Relaxed point defects in Ba3GaSb3 (Cmce)

Each is one defect in a periodic cell, named by the atoms that it adds and removes. Nearby atoms may have rearranged, and its site needn't be the most stable one. Unless it was free, the lattice is the bulk crystal's, which may come from another functional.

One interstitial Ga atom (Ba24Ga9Sb24, charge +2, atomic moments summing to 0.4 μB), relaxed in r2SCAN+rVV10:
57
Lattice="-10.5867 3.5867 0 0 14.3467 0 0 7.1733 -14.1057" pbc="T T T"
Ga -5.264 10.788 -14.089
Ga -8.819 17.957 -14.086
Ga -1.842 21.553 -14.08
Sb -10.556 12.195 -12.628
Sb -3.559 12.701 -12.555
Sb -0.083 15.774 -12.633
Sb -7.041 9.34 -12.484
Sb -7.267 16.504 -12.389
Sb -3.33 20.002 -12.411
Ba -3.715 16.468 -12.295
Ba -6.875 20.06 -12.293
Ba -7.087 13.042 -12.154
Ba -0.073 12.137 -12.077
Ba -10.547 22.879 -12.08
Ba -3.485 9.151 -11.982
Ba -10.567 19.271 -9.088
Ba -0.009 8.519 -9.017
Ba -3.695 12.893 -8.852
Ba -3.676 20.068 -8.879
Ba -6.894 9.323 -8.813
Sb -3.378 16.441 -8.774
Ba -6.918 16.52 -8.849
Sb -7.203 20.082 -8.767
Sb -7.21 12.873 -8.705
Sb -3.391 9.291 -8.614
Sb -10.542 8.589 -8.539
Sb -0.014 12.173 -8.524
Ga -1.793 17.911 -7.11
Ga -8.747 7.164 -7.044
Ga -1.817 10.792 -6.996
Ga -8.766 14.347 -7.046
Sb -10.583 12.938 -5.562
Sb -10.585 20.097 -5.586
Sb -3.356 5.073 -5.49
Sb -7.197 15.811 -5.384
Sb -7.203 8.59 -5.308
Sb -3.386 12.272 -5.323
Ba -3.676 15.811 -5.252
Ba -6.874 19.359 -5.28
Ba -3.682 8.636 -5.214
Ba -6.921 12.165 -5.234
Ba -10.558 9.42 -5.062
Ba -10.583 16.6 -5.058
Ba -3.465 5.209 -2.124
Ba -10.583 5.84 -2.027
Ba -0.045 9.424 -2.031
Ba -7.045 15.664 -1.943
Ba -6.921 8.624 -1.775
Ba -3.72 12.241 -1.799
Sb -3.409 8.699 -1.679
Sb -7.243 12.2 -1.683
Sb -7.053 4.985 -1.629
Sb -0.014 5.744 -1.468
Sb -0.041 12.973 -1.5
Sb -3.492 16.015 -1.539
Ga -8.772 3.576 -0.019
Ga -1.882 7.159 -0.019

Sb in place of one Ba atom (Ba23Ga8Sb25, charge +1), relaxed in r2SCAN+rVV10:
56
Lattice="-10.5867 3.5867 0 0 14.3467 0 0 7.1733 -14.1057" pbc="T T T"
Ga -1.845 21.522 -14.097
Ga -8.724 10.832 -13.871
Sb -6.445 13.321 -12.802
Sb -0.083 8.581 -12.601
Sb -10.525 19.227 -12.604
Sb -3.557 12.98 -12.472
Sb -7.235 9.209 -12.369
Sb -7.173 16.23 -12.434
Sb -3.417 20.044 -12.428
Ba -3.743 9.305 -12.302
Ba -3.646 16.543 -12.287
Ba -6.913 20.061 -12.292
Ba -0.03 19.255 -12.072
Ba -0.013 12.019 -12.048
Ba -10.585 12.111 -9.083
Ba -0.014 15.687 -9.038
Ba -3.671 5.761 -8.875
Ba -6.934 9.373 -8.867
Ba -3.799 12.92 -8.86
Sb -3.393 9.333 -8.786
Ba -6.918 16.444 -8.806
Sb -3.388 16.476 -8.759
Sb -7.26 12.918 -8.734
Sb -7.201 20.019 -8.744
Sb -0.004 5.001 -8.512
Sb -0.017 12.206 -8.503
Ga -8.759 7.156 -7.067
Ga -1.852 10.785 -7.076
Ga -8.786 14.343 -7.02
Ga -1.831 17.927 -7.046
Sb -0.044 9.336 -5.586
Sb -10.577 20.096 -5.566
Sb -3.38 5.053 -5.369
Sb -7.191 8.607 -5.374
Sb -3.408 12.227 -5.369
Ba -3.652 8.616 -5.282
Ba -6.927 12.183 -5.264
Sb -7.233 15.827 -5.285
Ba -6.897 5.031 -5.24
Ba -3.699 15.771 -5.246
Ba -10.571 9.408 -5.037
Ba -0.035 12.99 -5.01
Ba -10.563 13.041 -2.052
Ba -0.021 2.189 -1.991
Ba -3.627 5.023 -1.881
Ba -6.852 8.65 -1.907
Ba -3.651 12.227 -1.84
Sb -3.347 8.672 -1.706
Sb -7.203 12.184 -1.69
Ba -6.953 15.78 -1.736
Sb -3.403 15.827 -1.696
Sb -0.033 5.697 -1.461
Sb -7.14 5.169 -1.413
Sb -10.539 16.55 -1.44
Ga -1.813 7.208 -0.052
Ga -8.758 10.681 -0.076

Sb in place of one Ba atom (Ba23Ga8Sb25, charge -1), relaxed in r2SCAN+rVV10:
56
Lattice="-10.5867 3.5867 0 0 14.3467 0 0 7.1733 -14.1057" pbc="T T T"
Ga -8.693 11.012 -14.051
Sb -0.068 8.641 -12.676
Sb -0.051 15.875 -12.678
Sb -7.241 9.456 -12.359
Sb -3.418 12.895 -12.404
Sb -7.237 16.628 -12.378
Sb -3.437 20.088 -12.422
Ba -3.677 9.368 -12.266
Ba -3.73 16.469 -12.322
Ba -6.931 20.147 -12.319
Ba -10.516 15.694 -12.136
Ba -0.061 19.381 -12.112
Sb -6.412 12.183 -11.537
Ba -10.492 12.14 -9.142
Ba -10.583 19.297 -9.142
Ba -3.654 12.852 -8.942
Ba -6.926 16.459 -8.913
Ba -3.668 20.065 -8.889
Ba -6.819 9.317 -8.83
Sb -3.388 16.456 -8.782
Sb -7.209 20.068 -8.78
Sb -3.297 9.222 -8.744
Sb -7.095 12.838 -8.708
Sb -10.572 8.62 -8.534
Sb -0.002 12.201 -8.537
Ga -8.75 7.19 -7.069
Ga -1.817 10.746 -7.063
Ga -8.798 14.358 -7.051
Ga -1.829 17.932 -7.086
Sb -0.009 9.325 -5.588
Sb -0.011 16.502 -5.638
Sb -3.371 5.035 -5.361
Sb -3.388 12.211 -5.376
Sb -7.201 15.788 -5.396
Sb -7.201 8.624 -5.324
Ba -3.679 15.768 -5.273
Ba -6.903 19.353 -5.307
Ba -3.676 8.594 -5.245
Ba -6.934 12.183 -5.222
Ba 0.001 5.822 -5.026
Ba -0.009 13.01 -5.011
Ba -0.054 2.229 -2.073
Ba -0.038 9.46 -2.044
Sb -7.26 5.015 -1.874
Ba -3.737 5.038 -1.794
Ba -3.699 12.201 -1.821
Ba -7.012 15.853 -1.833
Ba -6.936 8.524 -1.67
Sb -3.408 8.641 -1.731
Sb -7.241 12.274 -1.711
Sb -3.463 15.824 -1.709
Sb -10.568 9.344 -1.485
Sb -0.03 12.95 -1.468
Ga -1.836 7.188 -0.038
Ga -8.783 10.834 -0.001
Ga -1.872 14.38 -0.026

Sb in place of one Ba atom (Ba23Ga8Sb25, charge -3), loosely relaxed in r2SCAN+rVV10:
56
Lattice="-10.5867 3.5867 0 0 14.3467 0 0 7.1733 -14.1057" pbc="T T T"
Ga -1.862 21.556 -14.089
Ga -8.554 10.988 -13.903
Sb -0.047 8.64 -12.643
Sb -0.035 15.913 -12.647
Sb -7.162 16.393 -12.45
Sb -7.25 9.168 -12.421
Sb -3.262 12.834 -12.432
Ba -6.978 20.004 -12.353
Sb -3.45 20.087 -12.394
Ba -3.782 9.372 -12.306
Ba -3.654 16.44 -12.268
Ba -10.454 15.704 -12.142
Ba -0.035 19.354 -12.128
Sb -5.984 13.552 -11.602
Ba -0.033 8.584 -9.126
Ba -0.02 15.718 -9.124
Ba -6.954 9.329 -8.927
Ba -3.734 12.924 -8.906
Ba -6.884 16.36 -8.939
Ba -3.701 20.076 -8.883
Sb -3.43 9.296 -8.754
Sb -7.291 12.845 -8.774
Sb -7.215 19.994 -8.78
Sb -3.395 16.472 -8.742
Sb -0.005 5.047 -8.53
Sb -0.018 12.209 -8.536
Ga -8.753 7.163 -7.073
Ga -1.878 10.798 -7.068
Ga -1.83 17.936 -7.068
Ga -8.807 14.327 -7.037
Sb -0.104 9.34 -5.56
Sb -0.013 16.501 -5.592
Sb -3.386 5.07 -5.363
Sb -7.207 8.629 -5.359
Sb -3.428 12.262 -5.365
Sb -7.236 15.801 -5.361
Ba -6.941 12.194 -5.276
Ba -6.922 19.345 -5.274
Ba -3.695 8.623 -5.244
Ba -3.707 15.801 -5.234
Ba -0.003 5.828 -5.03
Ba -0.023 12.997 -4.998
Ba -0.001 2.192 -2.01
Ba -0.018 9.463 -2.027
Sb -7.218 4.989 -1.826
Ba -3.702 5.051 -1.779
Sb -7.195 12.235 -1.793
Ba -3.694 12.21 -1.804
Ba -7.012 15.794 -1.797
Ba -6.939 8.511 -1.709
Sb -3.412 8.648 -1.717
Sb -3.441 15.825 -1.701
Sb -10.578 9.296 -1.537
Sb -0.028 12.953 -1.449
Ga -8.784 10.789 -0.052
Ga -1.759 7.209 -0.045

Sb in place of one Ba atom (Ba23Ga8Sb25, charge -2, atomic moments summing to 0.4 μB), relaxed in r2SCAN+rVV10:
56
Lattice="-10.5867 3.5867 0 0 14.3467 0 0 7.1733 -14.1057" pbc="T T T"
Ga -1.848 21.542 -14.095
Ga -8.558 10.989 -13.908
Sb -0.004 15.839 -12.651
Sb -0.047 8.635 -12.647
Sb -3.331 12.858 -12.459
Sb -7.236 9.203 -12.411
Sb -7.136 16.466 -12.396
Sb -3.435 20.076 -12.404
Ba -3.755 9.358 -12.318
Ba -3.624 16.466 -12.261
Ba -6.957 20.055 -12.348
Ba -10.477 15.688 -12.118
Ba -0.021 19.336 -12.13
Sb -6.127 13.697 -11.619
Ba -0.051 8.563 -9.132
Ba -0.016 15.711 -9.105
Ba -6.957 9.324 -8.914
Ba -3.758 12.94 -8.93
Ba -6.882 16.397 -8.892
Ba -3.696 20.085 -8.883
Sb -3.437 9.312 -8.763
Sb -7.303 12.847 -8.775
Sb -7.221 20.009 -8.776
Sb -3.387 16.478 -8.741
Sb -10.585 8.622 -8.531
Sb -0.016 12.206 -8.529
Ga -8.755 7.163 -7.063
Ga -1.875 10.797 -7.08
Ga -1.827 17.941 -7.065
Ga -8.806 14.338 -7.039
Sb -0.086 9.335 -5.583
Sb -0.011 16.503 -5.591
Sb -3.385 5.068 -5.368
Sb -7.208 8.625 -5.352
Sb -3.417 12.255 -5.376
Sb -7.231 15.79 -5.352
Ba -3.692 8.624 -5.251
Ba -6.934 12.178 -5.282
Ba -6.921 19.338 -5.273
Ba -3.695 15.802 -5.235
Ba -0.003 5.825 -5.031
Ba -0.019 12.992 -4.996
Ba -0.004 2.175 -2.015
Ba -0.013 9.454 -2.046
Sb -7.219 4.983 -1.827
Ba -3.712 5.024 -1.805
Sb -7.199 12.198 -1.773
Ba -3.675 12.201 -1.807
Ba -7.007 15.789 -1.792
Ba -6.926 8.49 -1.699
Sb -3.396 8.641 -1.715
Sb -3.431 15.805 -1.708
Sb -0.002 5.702 -1.517
Sb -0.017 12.934 -1.446
Ga -8.79 10.771 -0.078
Ga -1.781 7.193 -0.048

Ba in place of one Sb atom (Ba25Ga8Sb23, charge +1), loosely relaxed in r2SCAN+rVV10:
56
Lattice="-10.5867 3.5867 0 0 14.3467 0 0 7.1733 -14.1057" pbc="T T T"
Ga -8.664 17.902 -14.096
Ga -1.742 14.156 -13.982
Ba -4.866 13.784 -13.367
Sb -0.23 8.753 -12.612
Sb -10.489 19.374 -12.627
Sb -7.177 9.327 -12.36
Sb -6.986 16.326 -12.369
Sb -3.355 20.147 -12.397
Ba -3.698 9.218 -12.294
Ba -6.902 20.047 -12.255
Ba -3.346 16.801 -12.241
Ba -10.467 15.801 -12.117
Ba -10.524 22.907 -12.083
Ba -7.663 12.719 -11.956
Ba -10.519 19.25 -9.06
Ba -0.086 8.508 -9.041
Ba -3.649 5.754 -8.871
Ba -6.917 9.276 -8.831
Ba -6.84 16.431 -8.838
Sb -3.331 16.405 -8.784
Sb -3.432 9.356 -8.75
Ba -3.75 12.9 -8.71
Sb -7.153 19.988 -8.706
Sb -7.227 12.815 -8.6
Sb -10.535 8.564 -8.541
Sb -0.012 12.152 -8.535
Ga -1.77 17.891 -7.108
Ga -8.72 7.119 -7.044
Ga -1.828 10.754 -7.033
Ga -8.778 14.337 -7.005
Sb -0.031 9.319 -5.555
Sb -10.557 20.081 -5.561
Sb -3.349 5.056 -5.489
Sb -7.166 8.609 -5.373
Sb -3.37 12.22 -5.327
Sb -7.185 15.8 -5.323
Ba -3.643 15.778 -5.259
Ba -6.872 5 -5.168
Ba -3.663 8.604 -5.236
Ba -6.924 12.18 -5.171
Ba -10.528 9.393 -5.076
Ba -10.565 16.56 -5.008
Ba -3.314 4.924 -2.132
Ba -10.425 5.77 -1.989
Ba -10.558 12.948 -2.01
Ba -6.953 8.693 -1.917
Ba -3.654 12.171 -1.803
Ba -6.857 15.782 -1.791
Sb -7.137 12.256 -1.651
Sb -3.333 15.823 -1.723
Sb -3.374 8.579 -1.609
Sb -6.948 5.078 -1.537
Sb -10.471 9.289 -1.529
Sb -10.56 16.44 -1.463
Ga -1.794 14.345 -0.067
Ga -8.783 3.586 -0.031

Ba in place of one Sb atom (Ba25Ga8Sb23, charge +3), loosely relaxed in r2SCAN+rVV10:
56
Lattice="-10.5867 3.5867 0 0 14.3467 0 0 7.1733 -14.1057" pbc="T T T"
Ga -8.688 17.926 -14.098
Ga -1.789 14.163 -13.983
Ba -4.93 13.755 -13.347
Sb -0.161 8.627 -12.68
Sb -10.498 19.356 -12.632
Sb -7.141 9.452 -12.36
Sb -7.08 16.376 -12.385
Sb -3.344 20.135 -12.422
Ba -3.663 9.212 -12.309
Ba -3.341 16.8 -12.217
Ba -6.892 20.083 -12.244
Ba -10.561 15.792 -12.087
Ba -10.486 22.919 -12.078
Ba -7.76 12.843 -11.807
Ba -10.51 19.23 -9.065
Ba -0.067 8.45 -8.98
Ba -3.639 5.755 -8.871
Ba -6.879 9.281 -8.82
Sb -3.371 9.373 -8.796
Sb -3.351 16.403 -8.781
Ba -6.855 16.479 -8.804
Sb -7.139 20.007 -8.729
Sb -10.529 8.53 -8.556
Sb -7.191 12.813 -8.555
Ba -3.725 12.889 -8.646
Sb -10.563 15.708 -8.536
Ga -8.708 7.112 -7.068
Ga -1.762 17.872 -7.121
Ga -1.79 10.737 -7.03
Ga -8.748 14.339 -6.98
Sb -10.586 12.897 -5.557
Sb -10.548 20.07 -5.6
Sb -3.329 5.02 -5.489
Sb -7.149 8.588 -5.391
Sb -3.332 12.181 -5.301
Ba -3.631 15.74 -5.265
Sb -7.166 15.79 -5.306
Ba -6.862 4.995 -5.204
Ba -3.644 8.576 -5.247
Ba -10.509 9.377 -5.097
Ba -6.902 12.162 -5.15
Ba -10.544 16.567 -5.024
Ba -3.324 4.918 -2.146
Ba -10.473 5.799 -2.07
Ba -6.982 8.713 -1.966
Ba -0.001 9.377 -2.019
Ba -3.695 12.154 -1.812
Ba -6.855 15.798 -1.796
Sb -3.331 15.819 -1.721
Sb -3.434 8.536 -1.583
Sb -7.188 12.272 -1.633
Sb -7.042 5.102 -1.544
Sb -10.485 9.331 -1.505
Sb -10.527 16.511 -1.473
Ga -1.818 14.315 -0.105
Ga -8.737 3.613 -0.019

Ba in place of one Sb atom (Ba25Ga8Sb23, charge +5), loosely relaxed in r2SCAN+rVV10:
56
Lattice="-10.5867 3.5867 0 0 14.3467 0 0 7.1733 -14.1057" pbc="T T T"
Ga -8.779 17.823 -14.049
Sb -10.533 12.059 -12.69
Sb -7.117 9.261 -12.513
Ba -6.892 12.775 -12.518
Sb -0.111 15.46 -12.49
Sb -6.948 16.455 -12.543
Ba -3.667 9.142 -12.379
Ba -3.528 16.727 -12.387
Sb -3.293 20.107 -12.381
Ba -6.869 20.088 -12.304
Ba -10.479 22.797 -12.077
Ba -9.971 15.376 -11.969
Ba -2.511 13.207 -10.462
Sb -7.707 13.032 -9.271
Ba -0.384 8.565 -9.152
Ba -7.058 9.485 -8.973
Sb -3.57 10.105 -8.989
Ba -6.915 16.682 -8.985
Ba -10.434 19.463 -9.013
Sb -3.341 16.303 -8.851
Ba -3.665 20.033 -8.915
Sb -7.134 20.225 -8.801
Sb -0.041 5.085 -8.518
Sb -10.54 16.017 -8.464
Ba -4.853 13.365 -7.621
Ga -8.772 14.318 -7.197
Ga -8.738 7.269 -7.06
Ga -1.936 11.129 -7.115
Ga -1.791 17.905 -7.1
Sb -0.111 9.393 -5.772
Sb -7.018 15.611 -5.564
Sb -10.542 20.144 -5.594
Sb -3.398 5.041 -5.506
Ba -3.702 8.665 -5.459
Sb -7.192 8.675 -5.414
Ba -6.907 19.324 -5.356
Ba -3.463 15.811 -5.12
Ba -0.036 5.849 -5.038
Ba -7.194 12.105 -5.022
Sb -3.251 12.149 -4.983
Ba -10.414 16.583 -4.995
Ba -0.094 9.419 -2.187
Ba -3.628 4.923 -2.063
Ba -10.524 5.7 -2.069
Ba -6.935 8.51 -1.907
Ba -6.873 15.713 -1.917
Sb -7.147 4.929 -1.808
Sb -3.434 8.468 -1.652
Ba -3.802 12.188 -1.688
Sb -3.345 15.79 -1.671
Sb -7.386 12.18 -1.629
Sb -10.571 16.375 -1.472
Sb -0.012 5.567 -1.358
Ga -1.7 7.183 -0.194
Ga -8.727 3.451 -0.097
Ga -1.739 14.291 -0.077

Ba in place of one Sb atom (Ba25Ga8Sb23, charge -1), loosely relaxed in r2SCAN+rVV10:
56
Lattice="-10.5867 3.5867 0 0 14.3467 0 0 7.1733 -14.1057" pbc="T T T"
Ga -8.866 10.98 -13.997
Ga -1.829 21.718 -13.981
Sb -0.088 16.292 -12.727
Ba -0.056 10.002 -12.591
Ba -3.946 9.197 -12.372
Sb -7.308 9.269 -12.395
Sb -3.213 12.684 -12.386
Ba -6.645 12.805 -12.389
Sb -7.204 16.267 -12.429
Ba -7.077 20.039 -12.352
Sb -3.552 20.037 -12.413
Ba -3.647 16.473 -12.333
Ba -0.119 19.555 -12.093
Ba -10.501 16.873 -11.714
Ba -0.034 15.869 -9.087
Ba -6.889 9.232 -8.914
Sb -3.31 9.22 -8.858
Ba -3.68 12.836 -8.888
Ba -6.912 16.419 -8.909
Ba -3.719 20.012 -8.926
Ba -10.568 11.991 -8.808
Sb -7.246 12.796 -8.845
Sb -3.411 16.406 -8.751
Sb -7.224 19.973 -8.763
Sb -10.583 15.67 -8.577
Sb -0.003 4.995 -8.465
Ga -1.836 10.713 -7.064
Ga -8.737 14.302 -7.063
Ga -8.732 7.139 -7.044
Ga -1.876 17.923 -7.04
Sb -0.019 16.451 -5.638
Sb -10.581 12.856 -5.533
Sb -3.374 5.042 -5.377
Sb -7.194 8.604 -5.393
Sb -3.384 12.185 -5.382
Sb -7.218 15.773 -5.38
Ba -3.661 8.572 -5.285
Ba -6.902 12.153 -5.272
Ba -6.892 19.314 -5.267
Ba -3.717 15.741 -5.245
Ba -0.01 12.938 -5.038
Ba -10.57 9.333 -4.796
Ba -0.005 2.011 -2.212
Ba -10.557 13.08 -1.995
Ba -6.858 8.479 -1.853
Ba -3.627 4.913 -1.839
Sb -7.128 4.964 -1.783
Sb -3.34 8.539 -1.788
Sb -7.165 12.116 -1.817
Ba -3.639 12.187 -1.779
Ba -7.014 15.767 -1.789
Sb -3.49 15.75 -1.774
Sb -0.051 12.959 -1.444
Sb -10.56 8.945 -1.201
Ga -1.785 7.162 -0.056
Ga -8.724 10.723 -0.099

Ba in place of one Sb atom (Ba25Ga8Sb23, charge +2, atomic moments summing to 0.2 μB), relaxed in r2SCAN+rVV10:
56
Lattice="-10.5867 3.5867 0 0 14.3467 0 0 7.1733 -14.1057" pbc="T T T"
Ga -8.668 17.895 -14.089
Ga -1.758 14.177 -14.019
Ba -4.883 13.743 -13.443
Sb -0.12 8.622 -12.666
Sb -10.479 19.343 -12.628
Sb -7.158 9.365 -12.366
Sb -7.066 16.333 -12.398
Sb -3.349 20.139 -12.398
Ba -3.664 9.262 -12.29
Ba -3.355 16.769 -12.227
Ba -6.879 20.054 -12.237
Ba -10.559 15.764 -12.08
Ba -10.509 22.896 -12.065
Ba -7.643 12.79 -11.803
Ba -0.073 8.487 -8.979
Ba -10.515 19.248 -9.05
Ba -3.653 5.757 -8.864
Ba -6.894 9.275 -8.823
Sb -3.391 9.345 -8.775
Ba -3.755 12.905 -8.781
Ba -6.859 16.45 -8.826
Sb -3.334 16.439 -8.771
Sb -7.149 20.005 -8.719
Sb -10.534 8.558 -8.537
Sb -7.234 12.817 -8.524
Sb -10.58 15.735 -8.524
Ga -8.721 7.122 -7.054
Ga -1.774 17.904 -7.099
Ga -1.835 10.774 -7.041
Ga -8.786 14.347 -6.964
Sb -10.56 20.091 -5.579
Sb -3.346 5.055 -5.471
Sb -0.05 9.339 -5.542
Sb -7.163 8.596 -5.38
Sb -3.381 12.222 -5.338
Sb -7.189 15.802 -5.305
Ba -3.644 15.762 -5.27
Ba -6.866 4.997 -5.216
Ba -3.654 8.612 -5.238
Ba -6.903 12.179 -5.156
Ba -10.526 9.4 -5.081
Ba -10.584 16.577 -5.017
Ba -3.286 4.939 -2.162
Ba -10.456 5.788 -2.049
Ba -10.568 12.947 -2.017
Ba -6.934 8.674 -1.942
Ba -3.668 12.153 -1.825
Ba -6.838 15.773 -1.795
Sb -3.311 15.825 -1.716
Sb -3.398 8.582 -1.639
Sb -7.172 12.249 -1.635
Sb -7.039 5.064 -1.541
Sb -10.452 9.308 -1.514
Sb -10.54 16.49 -1.455
Ga -1.817 14.318 -0.073
Ga -8.734 3.573 -0.01

Ba in place of one Sb atom (Ba25Ga8Sb23, charge +4, atomic moments summing to 0.4 μB), relaxed in r2SCAN+rVV10:
56
Lattice="-10.5867 3.5867 0 0 14.3467 0 0 7.1733 -14.1057" pbc="T T T"
Ga -1.864 14.144 -14.085
Ga -8.78 17.846 -14.086
Sb -10.53 12.059 -12.682
Sb -6.973 16.457 -12.55
Sb -7.113 9.259 -12.512
Ba -6.87 12.789 -12.513
Sb -0.08 15.5 -12.512
Ba -3.655 9.157 -12.387
Ba -3.537 16.692 -12.417
Sb -3.299 20.102 -12.382
Ba -6.885 20.074 -12.311
Ba -10.03 15.419 -12.059
Ba -10.487 22.799 -12.077
Ba -2.533 13.216 -10.518
Sb -7.694 13.013 -9.248
Ba -0.374 8.577 -9.141
Ba -7.048 9.474 -8.97
Sb -3.562 10.095 -8.986
Ba -6.931 16.666 -9.006
Ba -10.441 19.457 -9.034
Sb -3.343 16.33 -8.869
Ba -3.666 20.046 -8.911
Sb -7.136 20.21 -8.797
Sb -0.033 5.091 -8.522
Sb -10.556 16 -8.492
Ba -4.811 13.389 -7.665
Ga -8.784 14.329 -7.199
Ga -8.74 7.267 -7.063
Ga -1.938 11.125 -7.106
Ga -1.787 17.913 -7.107
Sb -0.108 9.409 -5.735
Sb -7.022 15.634 -5.576
Sb -10.542 20.138 -5.599
Sb -3.386 5.054 -5.499
Sb -7.185 8.68 -5.423
Ba -3.683 8.678 -5.393
Ba -6.898 19.338 -5.353
Ba -3.47 15.836 -5.121
Ba -0.029 5.859 -5.03
Ba -7.192 12.126 -5.03
Sb -3.263 12.189 -5.001
Ba -10.411 16.57 -4.992
Ba -10.52 5.728 -2.061
Ba -0.097 9.326 -2.071
Ba -3.614 4.944 -2.025
Ba -6.931 8.529 -1.914
Ba -6.873 15.707 -1.925
Sb -7.146 4.927 -1.808
Sb -3.412 8.468 -1.672
Ba -3.771 12.152 -1.696
Sb -3.34 15.784 -1.674
Sb -7.328 12.189 -1.643
Sb -10.562 16.365 -1.476
Sb -10.582 9.193 -1.403
Ga -8.725 3.454 -0.092
Ga -1.737 14.285 -0.08

Ga in place of one Sb atom (Ba24Ga9Sb23, charge -2), loosely relaxed in r2SCAN+rVV10:
56
Lattice="-10.5867 3.5867 0 0 14.3467 0 0 7.1733 -14.1057" pbc="T T T"
Ga -1.829 14.335 -14.103
Ga -8.753 17.927 -14.1
Ga -8.873 10.86 -14.015
Ga -1.694 21.621 -14.018
Ga 0 8.683 -12.676
Sb -10.581 19.377 -12.657
Sb -7.145 9.288 -12.417
Sb -3.423 12.907 -12.406
Sb -7.217 16.465 -12.395
Sb -3.384 20.027 -12.401
Ba -3.549 9.312 -12.327
Ba -7.04 12.877 -12.307
Ba -3.684 16.51 -12.309
Ba -6.876 20.104 -12.305
Ba -0.023 12.051 -12.091
Ba -10.561 22.93 -12.096
Ba -10.585 12.123 -9.189
Ba -0.006 15.715 -9.103
Ba -6.909 9.314 -8.907
Ba -3.683 12.899 -8.882
Ba -6.922 16.487 -8.859
Ba -3.675 20.088 -8.893
Sb -3.397 9.294 -8.752
Sb -3.397 16.459 -8.76
Sb -7.198 12.874 -8.734
Sb -7.215 20.04 -8.746
Sb -10.585 8.604 -8.521
Sb -0.002 12.214 -8.51
Ga -1.833 10.76 -7.065
Ga -8.768 14.341 -7.056
Ga -1.837 17.932 -7.062
Ga -8.756 7.175 -7.05
Sb -0.006 9.31 -5.616
Sb -0.005 16.507 -5.578
Sb -3.387 5.063 -5.368
Sb -7.197 8.648 -5.362
Sb -3.387 12.231 -5.36
Sb -7.218 15.812 -5.355
Ba -6.915 5.022 -5.222
Ba -3.67 8.612 -5.248
Ba -6.905 12.2 -5.231
Ba -3.685 15.794 -5.233
Ba -0.002 5.809 -5.014
Ba -0.01 12.986 -4.988
Ba -10.569 5.786 -1.962
Ba -10.565 12.986 -2.043
Ba -3.67 4.975 -1.801
Ba -6.898 8.569 -1.801
Ba -3.602 12.234 -1.778
Ba -6.932 15.821 -1.773
Sb -7.16 5.027 -1.736
Sb -3.362 8.635 -1.716
Sb -7.174 12.2 -1.702
Sb -3.395 15.759 -1.748
Sb -10.576 9.332 -1.466
Sb -10.576 16.446 -1.471

Ga in place of one Ba atom (Ba23Ga9Sb24, charge +1), relaxed in r2SCAN+rVV10:
56
Lattice="-10.5867 3.5867 0 0 14.3467 0 0 7.1733 -14.1057" pbc="T T T"
Ga -1.798 21.474 -14.086
Ga -1.825 14.264 -14.014
Ga -8.588 10.93 -13.793
Ga -5.604 14.135 -13.848
Sb -0.079 8.554 -12.569
Sb -10.526 19.218 -12.574
Sb -3.601 12.942 -12.453
Sb -7.109 16.165 -12.517
Sb -7.189 9.163 -12.38
Sb -3.388 20.014 -12.419
Ba -3.716 9.289 -12.296
Ba -6.896 20.021 -12.283
Ba -3.581 16.561 -12.135
Ba -10.556 22.841 -12.074
Ba -10.516 15.551 -12.037
Ba -0.028 8.527 -9.048
Ba -0.039 15.668 -9.005
Ba -3.697 5.757 -8.858
Ba -6.957 9.389 -8.908
Ba -3.834 12.896 -8.855
Sb -3.424 9.32 -8.751
Ba -6.946 16.423 -8.847
Sb -7.306 12.912 -8.698
Sb -3.422 16.458 -8.686
Sb -7.228 19.998 -8.749
Sb -0.039 4.99 -8.523
Sb -0.057 12.193 -8.476
Ga -8.787 7.147 -7.097
Ga -1.89 10.77 -7.037
Ga -8.818 14.353 -6.99
Ga -1.848 17.925 -7.024
Sb -7.212 8.641 -5.479
Sb -0.095 9.348 -5.522
Sb -0.004 16.524 -5.537
Sb -3.402 5.055 -5.366
Ba -3.711 8.604 -5.253
Ba -6.953 12.218 -5.261
Sb -3.432 12.194 -5.307
Sb -7.255 15.852 -5.292
Ba -6.927 5.044 -5.216
Ba -3.72 15.751 -5.222
Ba -0.005 5.82 -5.059
Ba -0.06 12.986 -4.97
Ba -7.106 8.75 -2.114
Ba -10.554 5.733 -1.953
Ba -0.1 9.402 -1.956
Ba -3.562 4.863 -1.899
Ba -3.722 12.188 -1.784
Sb -7.293 12.246 -1.704
Sb -3.377 15.732 -1.694
Ba -6.963 15.813 -1.736
Sb -0.05 5.704 -1.455
Sb -3.648 8.44 -1.475
Sb -7.056 5.259 -1.422
Sb -10.472 16.539 -1.411
Ga -8.721 10.663 -0.013
